Relaxed crystal structures

CsSc2TaO6 (R-3), relaxed in r2SCAN:
{"group": "R-3", "cell": {"a": 5.431, "c": 21.482}, "sites": [["Cs", "3b", 0, 0, 0.5], ["Ta", "3a", 0, 0, 0], ["Sc", "6c", 0, 0, 0.3271], ["O", "18f", 0.3133, -0.0082, 0.0472]]}

CsSc2SbO6 (R-3), relaxed in r2SCAN:
{"group": "R-3", "cell": {"a": 5.45, "c": 21.531}, "sites": [["Cs", "3b", 0, 0, 0.5], ["Sb", "3a", 0, 0, 0], ["Sc", "6c", 0, 0, 0.3259], ["O", "18f", 0.3118, -0.0097, 0.0473]]}

CsBiSc2O6 (R-3), relaxed in r2SCAN:
{"group": "R-3", "cell": {"a": 5.569, "c": 21.651}, "sites": [["Cs", "3b", 0, 0, 0.5], ["Bi", "3a", 0, 0, 0], ["Sc", "6c", 0, 0, 0.3265], ["O", "18f", 0.327, -0.0089, 0.048]]}

CsY2BiO6 (R-3), relaxed in r2SCAN:
{"group": "R-3", "cell": {"a": 5.865, "c": 21.504}, "sites": [["Cs", "3b", 0, 0, 0.5], ["Bi", "3a", 0, 0, 0], ["Y", "6c", 0, 0, 0.3201], ["O", "18f", 0.3036, -0.023, 0.0491]]}

TmAcSc2O6 (Pmc21), relaxed in r2SCAN:
{"group": "Pmc2_1", "cell": {"a": 8.081, "b": 5.548, "c": 5.765}, "sites": [["Ac", "2a", 0, 0.7383, 0.04], ["Tm", "2b", 0.5, 0.7625, 0.9334], ["Sc", "4c", 0.2661, 0.2554, -0.0055], ["O", "2a", 0, 0.821, 0.4792], ["O", "2b", 0.5, 0.6134, 0.5586], ["O", "4c", 0.2163, 0.4386, 0.3045], ["O", "4c", 0.3247, 0.0541, 0.6913]]}

LaTmSc2O6 (Pmc21), relaxed in r2SCAN:
{"group": "Pmc2_1", "cell": {"a": 7.998, "b": 5.497, "c": 5.735}, "sites": [["La", "2a", 0, 0.7367, 0.04], ["Tm", "2b", 0.5, 0.7671, 0.9272], ["Sc", "4c", 0.2613, 0.2544, -0.0114], ["O", "2a", 0, 0.8417, 0.4603], ["O", "2b", 0.5, 0.6109, 0.5535], ["O", "4c", 0.2039, 0.4384, 0.2979], ["O", "4c", 0.3246, 0.0547, 0.685]]}

NdLuSc2O6 (Pmc21), relaxed in r2SCAN:
{"group": "Pmc2_1", "cell": {"a": 7.955, "b": 5.453, "c": 5.732}, "sites": [["Nd", "2a", 0, 0.7316, 0.052], ["Lu", "2b", 0.5, 0.7679, 0.9304], ["Sc", "4c", 0.258, 0.253, -0.0079], ["O", "2a", 0, 0.8547, 0.4564], ["O", "2b", 0.5, 0.6096, 0.5578], ["O", "4c", 0.1951, 0.4418, 0.2966], ["O", "4c", 0.3234, 0.0584, 0.6846]]}

LaErSc2O6 (Pmc21), relaxed in r2SCAN:
{"group": "Pmc2_1", "cell": {"a": 8.001, "b": 5.51, "c": 5.744}, "sites": [["La", "2a", 0, 0.737, 0.04], ["Er", "2b", 0.5, 0.7673, 0.9276], ["Sc", "4c", 0.2605, 0.2542, -0.0111], ["O", "2a", 0, 0.8423, 0.4602], ["O", "2b", 0.5, 0.6136, 0.5515], ["O", "4c", 0.2034, 0.4394, 0.2975], ["O", "4c", 0.3231, 0.0538, 0.6863]]}

NdLuSc2O6 (Pmn21), relaxed in r2SCAN:
{"group": "Pmn2_1", "cell": {"a": 7.946, "b": 5.736, "c": 5.463}, "sites": [["Nd", "2a", 0, 0.8056, 0.985], ["Lu", "2a", 0, 0.3154, 0.5264], ["Sc", "4b", 0.2508, 0.7495, 0.5002], ["O", "2a", 0, 0.2065, 0.1402], ["O", "2a", 0, 0.6917, 0.3899], ["O", "4b", 0.1842, 0.0629, 0.683], ["O", "4b", 0.1833, 0.5408, 0.7922]]}

NdLuSc2O6 (Ibca), relaxed in r2SCAN:
{"group": "Ibca", "cell": {"a": 10.415, "b": 10.237, "c": 10.278}, "sites": [["Sc", "8a", 0, 0, 0], ["Nd", "8c", 0.2815, 0, 0.25], ["Lu", "8d", 0.25, 0.2815, 0], ["Sc", "8e", 0, 0.25, 0.2905], ["O", "16f", 0.092, 0.1484, 0.6333], ["O", "16f", 0.6193, 0.1029, 0.1337], ["O", "16f", 0.1319, 0.6298, 0.0858]]}

NdLuSc2O6 (P21/m), relaxed in r2SCAN:
{"group": "P2_1/m", "cell": {"a": 5.736, "b": 7.957, "c": 5.461, "beta": 89.9}, "sites": [["Nd", "2e", 0.0616, 0.25, 0.9854], ["Lu", "2e", 0.559, 0.25, 0.5211], ["Sc", "2c", 0, 0, 0.5], ["Sc", "2b", 0.5, 0, 0], ["O", "2e", 0.4615, 0.25, 0.1379], ["O", "2e", 0.9354, 0.25, 0.3931], ["O", "4f", 0.3099, 0.0703, 0.6893], ["O", "4f", 0.8024, 0.4422, 0.8066]]}
